Relaxed crystal structures

NbMoNi6 (Pmm2), relaxed in r2SCAN:
{"group": "Pmm2", "cell": {"a": 4.212, "b": 5.018, "c": 4.46}, "sites": [["Nb", "1a", 0, 0, 0], ["Mo", "1d", 0.5, 0.5, 0.3044], ["Ni", "1b", 0, 0.5, 0.9856], ["Ni", "1c", 0.5, 0, 0.3333], ["Ni", "2g", 0, 0.2555, 0.4926], ["Ni", "2h", 0.5, 0.2546, 0.8105]]}

Mo3Rh4 (Immm), relaxed in r2SCAN:
{"group": "Immm", "cell": {"a": 2.728, "b": 3.856, "c": 19.171}, "sites": [["Mo", "2a", 0, 0, 0], ["Mo", "4i", 0, 0, 0.1447], ["Rh", "4i", 0, 0, 0.2881], ["Rh", "4i", 0, 0, 0.43]]}

Mo3Rh4 (Cmcm), relaxed in r2SCAN:
{"group": "Cmcm", "cell": {"a": 2.737, "b": 33.461, "c": 4.386}, "sites": [["Mo", "4c", 0, 0.8083, 0.25], ["Mo", "4c", 0, 0.9526, 0.25], ["Mo", "4c", 0, 0.0967, 0.25], ["Rh", "4c", 0, 0.2388, 0.25], ["Rh", "4c", 0, 0.381, 0.25], ["Rh", "4c", 0, 0.525, 0.25], ["Rh", "4c", 0, 0.6676, 0.25]]}

Zr2Mo3Co (P63/mmc), relaxed in r2SCAN:
{"group": "P6_3/mmc", "cell": {"a": 5.201, "c": 8.808}, "sites": [["Zr", "4f", "1/3", "2/3", 0.061], ["Mo", "6h", 0.832, 0.664, 0.25], ["Co", "2a", 0, 0, 0]]}

Ti3Mo3B4 (Amm2), relaxed in r2SCAN:
{"group": "Amm2", "cell": {"a": 3.154, "b": 8.426, "c": 8.498}, "sites": [["Ti", "2a", 0, 0, 0], ["Ti", "4e", 0.5, 0.2498, 0.076], ["Mo", "2a", 0, 0, 0.6462], ["Mo", "4d", 0, 0.1767, 0.3261], ["B", "2b", 0.5, 0, 0.2169], ["B", "2b", 0.5, 0, 0.4339], ["B", "4e", 0.5, 0.1083, 0.8248]]}

TiMo2B2 (P4/mbm), relaxed in r2SCAN:
{"group": "P4/mbm", "cell": {"a": 5.97, "c": 3.154}, "sites": [["Ti", "2a", 0, 0, 0], ["Mo", "4h", 0.1763, 0.6763, 0.5], ["B", "4g", 0.39, 0.89, 0]]}
